Relaxed structures: Hg2SiS4

Films of Hg2SiS4 were cut with (100) or (101) faces. Each has the bulk's composition, and bare surfaces. Indices refer to the conventional cell of the ordered crystal (I-42m). The in-plane lattice was held at the bulk's, and all atoms relaxed.

The (100) surface of Hg2SiS4 (I-42m), 8.7 Å film, relaxed in HSE06 (VASP):
21
Lattice="9.9548 0 0 0 5.933 0 0 0 21.5032" pbc="T T F"
S 6.236 1.893 6.418
S 3.719 4.04 6.418
Si 4.977 2.967 7.716
Hg 6.705 0.138 7.941
Hg 3.25 5.795 7.941
S 3.931 1.775 9.181
S 6.024 4.158 9.181
S 8.886 1.196 9.358
S 1.069 4.737 9.358
Si 0 0 10.752
Hg 1.979 2.967 10.752
Hg 7.976 2.967 10.752
S 1.069 1.196 12.145
S 8.886 4.737 12.145
S 6.024 1.775 12.322
S 3.931 4.158 12.322
Hg 3.25 0.138 13.562
Hg 6.705 5.795 13.562
Si 4.977 2.967 13.787
S 3.719 1.893 15.086
S 6.236 4.04 15.086

The (100) surface of Hg2SiS4 (I-42m), 8.7 Å film, relaxed in PBEsol (VASP):
21
Lattice="9.9182 0 0 0 5.8306 0 0 0 21.5032" pbc="T T F"
S 6.248 1.874 6.47
S 3.67 3.957 6.47
Si 4.959 2.915 7.764
Hg 6.727 0.181 8.07
Hg 3.191 5.649 8.07
S 8.887 1.222 9.337
S 3.982 1.703 9.287
S 5.937 4.127 9.287
S 1.031 4.608 9.337
Si 0 0 10.752
Hg 2.099 2.915 10.752
Hg 7.819 2.915 10.752
S 1.031 1.222 12.167
S 5.937 1.703 12.216
S 3.982 4.127 12.216
S 8.887 4.608 12.167
Hg 3.191 0.181 13.433
Hg 6.727 5.649 13.433
Si 4.959 2.915 13.739
S 3.67 1.874 15.033
S 6.248 3.957 15.033

The (100) surface of Hg2SiS4 (I-42m), 8.7 Å film, relaxed in r2SCAN (VASP):
21
Lattice="9.945 0 0 0 5.9169 0 0 0 21.5032" pbc="T T F"
S 6.242 1.904 6.425
S 3.703 4.013 6.425
Si 4.973 2.958 7.736
Hg 6.67 0.128 7.939
Hg 3.276 5.789 7.939
S 3.936 1.765 9.214
S 6.009 4.152 9.214
S 8.885 1.189 9.34
S 1.061 4.728 9.34
Si 0 0 10.752
Hg 1.926 2.958 10.752
Hg 8.019 2.958 10.752
S 1.061 1.189 12.163
S 8.885 4.728 12.163
S 6.009 1.765 12.289
S 3.936 4.152 12.289
Hg 3.276 0.128 13.564
Hg 6.67 5.789 13.564
Si 4.973 2.958 13.767
S 3.703 1.904 15.079
S 6.242 4.013 15.079
